Relaxed structures from a DFT study of Sc on In's site in In2O3 (Ia-3)

They can include metastable forms and reference structures, such as a clean host or a free molecule. Learned potentials proposed many of the starting structures, and made any amorphous part.

A periodic cell (In63O96Sc, charge +1, net moment 1 μB), relaxed in HSEsol:
160
Lattice="-10.0584 0 10.0584 -10.0584 0 -10.0584 0 -10.0584 -10.0584" pbc="T T T"
O -8.871 -8.953 -16.634
O -11.622 -8.857 -16.224
In -10.048 -7.542 -15.426
In -7.537 -9.721 -15.08
O -13.531 -8.868 -13.984
O -8.949 -8.509 -13.898
O -11.161 -6.588 -13.904
O -6.202 -8.955 -13.512
In -14.747 -10.056 -12.576
In -12.572 -7.545 -12.571
In -7.553 -7.542 -12.577
In -10.398 -5.032 -12.575
O -11.242 -8.957 -11.605
O -8.874 -6.136 -11.61
O -6.138 -6.572 -11.257
O -8.498 -8.869 -11.154
O -13.983 -8.506 -11.244
O -11.612 -6.22 -11.163
O -11.159 -3.483 -11.245
O -3.9 -8.55 -11.097
In -10.064 -7.548 -10.392
Sc -2.417 -9.786 -10.12
In -12.576 -9.719 -10.055
In -7.567 -5.352 -10.066
In -12.57 -4.694 -10.056
In -15.087 -7.544 -9.716
In -5.086 -7.484 -9.727
In -10.052 -2.522 -9.72
O -6.552 -8.862 -8.954
O -3.492 -6.25 -8.961
O -11.618 -1.18 -8.986
O -16.642 -8.872 -8.947
O -11.165 -8.507 -8.859
O -1.122 -8.53 -8.896
O -8.956 -6.58 -8.87
O -13.535 -6.213 -8.942
O -8.508 -3.839 -8.947
O -13.981 -3.47 -8.87
O -3.794 -9.08 -8.647
O -13.901 -8.952 -8.5
O -16.273 -6.133 -8.503
O -6.231 -6.118 -8.504
O -11.246 -3.921 -8.505
O -8.876 -1.104 -8.508
In -2.457 -7.503 -7.572
In -12.569 -2.506 -7.557
In -17.593 -7.543 -7.534
In -12.578 -7.542 -7.535
In -7.558 -7.536 -7.537
In -14.747 -5.025 -7.541
In -9.724 -5.025 -7.536
In -4.692 -5.028 -7.533
In -7.544 -2.511 -7.54
In -10.391 0.001 -7.546
O -8.874 -8.953 -6.579
O -11.25 -6.131 -6.572
O -1.172 -6.121 -6.582
O -16.274 -3.921 -6.583
O -6.219 -3.927 -6.579
O -13.894 -1.04 -6.632
O -16.183 -8.508 -6.199
O -6.127 -8.509 -6.236
O -13.983 -6.572 -6.193
O -3.908 -6.612 -6.247
O -8.957 -3.471 -6.215
O -11.172 -1.541 -6.225
O -11.627 -8.868 -6.109
O -18.557 -6.216 -6.13
O -8.51 -6.214 -6.129
O -3.479 -3.853 -6.131
O -13.536 -3.816 -6.134
O -6.581 -1.187 -6.132
In -10.063 -7.54 -5.364
In -15.091 -2.509 -5.375
In -5.031 -2.517 -5.368
In -7.549 -9.715 -5.025
In -12.575 -5.36 -5.024
In -2.512 -5.375 -5.028
In -17.6 -4.687 -5.027
In -7.545 -4.686 -5.026
In -12.568 -0.324 -5.035
In -15.086 -7.543 -4.667
In -5.023 -7.547 -4.698
In -10.059 -2.508 -4.692
O -16.636 -6.213 -3.919
O -6.578 -6.22 -3.933
O -11.612 -3.838 -3.926
O -1.55 -3.847 -3.928
O -13.979 -1.544 -3.868
O -8.502 -1.187 -3.919
O -13.526 -8.876 -3.832
O -8.959 -8.503 -3.838
O -11.159 -6.575 -3.83
O -16.189 -3.47 -3.845
O -6.132 -3.476 -3.839
O -3.923 -1.556 -3.84
O -6.216 -8.953 -3.488
O -3.842 -6.135 -3.49
O -18.927 -3.925 -3.475
O -8.872 -3.922 -3.478
O -11.244 -1.098 -3.485
O -13.894 -6.146 -3.447
In -12.544 -7.528 -2.498
In -7.541 -7.541 -2.517
In -15.429 -5.013 -2.521
In -10.391 -5.02 -2.511
In -5.368 -5.033 -2.517
In -17.602 -2.51 -2.515
In -12.573 -2.509 -2.522
In -7.545 -2.522 -2.511
In -2.51 -2.53 -2.517
In -9.718 -0.002 -2.511
In -4.692 -0.034 -2.503
O -13.899 -3.922 -1.554
O -3.84 -3.929 -1.552
O -16.273 -1.101 -1.554
O -11.265 -8.982 -1.536
O -8.872 -6.134 -1.55
O -6.207 -1.114 -1.54
O -6.133 -6.585 -1.189
O -11.166 -3.479 -1.189
O -19.011 -1.55 -1.187
O -8.953 -1.554 -1.186
O -8.514 -8.871 -1.106
O -11.607 -6.226 -1.087
O -16.641 -3.84 -1.105
O -6.578 -3.845 -1.103
O -13.534 -1.188 -1.113
O -3.439 -1.179 -1.101
In -10.042 -7.542 -0.331
In -15.087 -2.512 -0.339
In -5.022 -2.521 -0.341
In -7.538 -5.371 0.001
In -12.576 -4.686 -0.002
In -17.599 -0.339 0.001
In -7.55 -0.344 -0.002
In -10.065 -2.513 0.34
O -8.511 -3.842 1.098
O -11.617 -1.191 1.107
O -8.952 -6.586 1.196
O -13.985 -3.494 1.188
O -16.19 -1.554 1.189
O -6.15 -1.56 1.181
O -11.252 -3.933 1.551
O -8.873 -1.098 1.556
In -9.707 -5.023 2.513
In -12.574 -2.519 2.52
In -7.556 -2.525 2.512
In -15.425 -0.001 2.519
In -10.407 -0.002 2.522
In -5.429 -0.025 2.51
O -13.898 -1.106 3.487
O -8.954 -3.477 3.843
O -11.164 -1.553 3.846
O -6.589 -1.194 3.928
In -12.571 -0.344 5.045
In -10.057 -2.517 5.371
O -8.504 -1.187 6.131
O -11.243 -1.108 6.588
In -9.711 -0.003 7.539

A periodic cell (In63O96Sc), relaxed in HSEsol:
160
Lattice="-10.0584 0 10.0584 -10.0584 0 -10.0584 0 -10.0584 -10.0584" pbc="T T T"
In -10.409 -10.054 -17.609
O -8.875 -8.955 -16.642
O -11.616 -8.87 -16.194
In -10.06 -7.544 -15.43
In -7.544 -9.717 -15.087
O -13.536 -8.872 -13.981
O -8.955 -8.505 -13.9
O -11.164 -6.582 -13.901
O -6.214 -8.954 -13.532
In -4.68 -10.054 -12.565
In -12.573 -7.544 -12.573
In -7.544 -7.544 -12.573
In -10.401 -5.028 -12.573
O -11.245 -8.955 -11.612
O -8.872 -6.134 -11.611
O -8.503 -8.872 -11.161
O -13.984 -8.505 -11.244
O -3.911 -8.52 -11.232
O -6.133 -6.582 -11.247
O -11.612 -6.216 -11.163
O -11.163 -3.475 -11.244
In -10.058 -7.544 -10.399
In -12.574 -9.718 -10.058
Sc -2.515 -9.714 -10.058
In -7.545 -5.369 -10.058
In -12.574 -4.688 -10.058
In -15.089 -7.544 -9.717
In -5.026 -7.548 -9.725
In -10.07 -2.506 -9.715
O -16.644 -8.872 -8.955
O -6.574 -8.87 -8.955
O -13.535 -6.216 -8.953
O -3.479 -6.222 -8.955
O -8.51 -3.84 -8.955
O -11.642 -1.165 -8.981
O -11.164 -8.505 -8.871
O -1.119 -8.52 -8.884
O -8.954 -6.583 -8.87
O -13.984 -3.476 -8.872
O -13.903 -8.955 -8.504
O -3.813 -8.988 -8.545
O -16.275 -6.134 -8.504
O -6.215 -6.135 -8.508
O -11.247 -3.919 -8.505
O -8.883 -1.104 -8.506
In -5.359 -10.055 -7.551
In -2.515 -7.551 -7.551
In -12.575 -2.505 -7.552
In -17.604 -7.544 -7.542
In -12.574 -7.544 -7.543
In -7.541 -7.544 -7.543
In -14.747 -5.028 -7.543
In -9.719 -5.028 -7.545
In -4.69 -5.032 -7.543
In -7.548 -2.515 -7.544
O -8.87 -8.954 -6.581
O -11.246 -6.133 -6.58
O -1.189 -6.136 -6.585
O -16.275 -3.924 -6.582
O -6.217 -3.925 -6.582
O -13.9 -1.101 -6.579
O -16.193 -8.505 -6.215
O -6.128 -8.507 -6.219
O -13.984 -6.582 -6.214
O -3.924 -6.588 -6.22
O -8.956 -3.477 -6.216
O -11.163 -1.55 -6.223
O -11.612 -8.872 -6.134
O -18.565 -6.215 -6.132
O -8.505 -6.217 -6.133
O -13.533 -3.839 -6.135
O -3.478 -3.844 -6.133
O -6.585 -1.188 -6.134
In -10.059 -7.544 -5.369
In -15.087 -2.514 -5.37
In -5.03 -2.514 -5.367
In -7.544 -9.72 -5.029
In -12.575 -5.37 -5.027
In -2.514 -5.37 -5.03
In -17.603 -4.687 -5.029
In -7.544 -4.688 -5.029
In -12.573 -0.34 -5.028
In -15.088 -7.544 -4.686
In -5.03 -7.544 -4.688
In -10.059 -2.514 -4.69
O -13.531 -8.87 -3.922
O -16.641 -6.215 -3.926
O -6.584 -6.216 -3.924
O -11.611 -3.844 -3.925
O -1.556 -3.839 -3.922
O -8.504 -1.188 -3.923
O -8.961 -8.507 -3.838
O -11.165 -6.588 -3.837
O -16.193 -3.474 -3.842
O -6.133 -3.476 -3.842
O -13.983 -1.553 -3.841
O -3.926 -1.55 -3.835
O -6.219 -8.954 -3.476
O -13.9 -6.136 -3.472
O -3.843 -6.133 -3.477
O -18.931 -3.924 -3.475
O -8.871 -3.925 -3.475
O -11.245 -1.106 -3.477
In -9.73 -10.055 -2.507
In -12.574 -7.551 -2.507
In -7.548 -7.544 -2.514
In -15.429 -5.028 -2.515
In -10.399 -5.032 -2.514
In -5.37 -5.028 -2.513
In -17.605 -2.512 -2.514
In -12.573 -2.516 -2.514
In -7.541 -2.515 -2.513
In -2.514 -2.505 -2.505
In -14.748 0 -2.514
In -9.716 -0.001 -2.514
O -13.9 -3.926 -1.551
O -3.842 -3.919 -1.553
O -16.277 -1.102 -1.551
O -6.206 -1.104 -1.552
O -11.276 -8.988 -1.512
O -8.874 -6.135 -1.55
O -6.135 -6.583 -1.187
O -11.162 -3.478 -1.187
O -19.016 -1.552 -1.186
O -8.95 -1.553 -1.186
O -8.515 -8.87 -1.103
O -11.61 -6.222 -1.103
O -16.641 -3.841 -1.105
O -6.579 -3.84 -1.102
O -13.535 -1.188 -1.103
O -3.447 -1.165 -1.077
In -10.063 -7.548 -0.332
In -15.089 -2.515 -0.34
In -5.019 -2.506 -0.342
In -7.544 -5.369 0.001
In -12.574 -4.691 0.001
In -17.608 -0.341 0
In -7.54 -0.341 0.001
In -10.058 -2.515 0.341
O -8.506 -3.841 1.106
O -11.612 -1.188 1.104
O -8.956 -6.582 1.19
O -13.985 -3.478 1.188
O -16.197 -1.553 1.187
O -6.131 -1.552 1.187
O -11.247 -3.926 1.552
O -8.871 -1.102 1.553
In -9.718 -5.028 2.516
In -12.574 -2.516 2.515
In -7.542 -2.512 2.515
In -15.431 -0.001 2.515
In -10.399 0 2.515
O -13.903 -1.106 3.478
O -8.954 -3.474 3.843
O -11.164 -1.553 3.842
O -6.58 -1.185 3.923
In -12.574 -0.34 5.029
In -10.06 -2.514 5.371
O -8.509 -1.185 6.137
O -11.247 -1.101 6.58
